Relaxed crystal structures

Ta54S (P4/mmm), no spin, relaxed in r2SCAN:
{"group": "P4/mmm", "cell": {"a": 9.916, "c": 10.077}, "sites": [["S", "1b", 0, 0, 0.5], ["Ta", "1a", 0, 0, 0], ["Ta", "2g", 0, 0, 0.2786], ["Ta", "4l", 0.3373, 0, 0], ["Ta", "8s", 0.3353, 0, 0.3324], ["Ta", "4j", 0.3364, 0.3364, 0], ["Ta", "8r", 0.335, 0.335, 0.334], ["Ta", "4k", 0.1715, 0.1715, 0.5], ["Ta", "8r", 0.1744, 0.1744, 0.16], ["Ta", "4o", 0.1666, 0.5, 0.5], ["Ta", "8t", 0.1652, 0.5, 0.1675], ["Ta", "1d", 0.5, 0.5, 0.5], ["Ta", "2h", 0.5, 0.5, 0.1693]]}

Ta3AlC (Cmcm), relaxed in revTPSS:
{"group": "Cmcm", "cell": {"a": 3.151, "b": 10.916, "c": 8.498}, "sites": [["Ta", "4c", 0, 0.0428, 0.25], ["Ta", "8f", 0, 0.3671, 0.043], ["Al", "4c", 0, 0.7446, 0.25], ["C", "4a", 0, 0, 0]]}
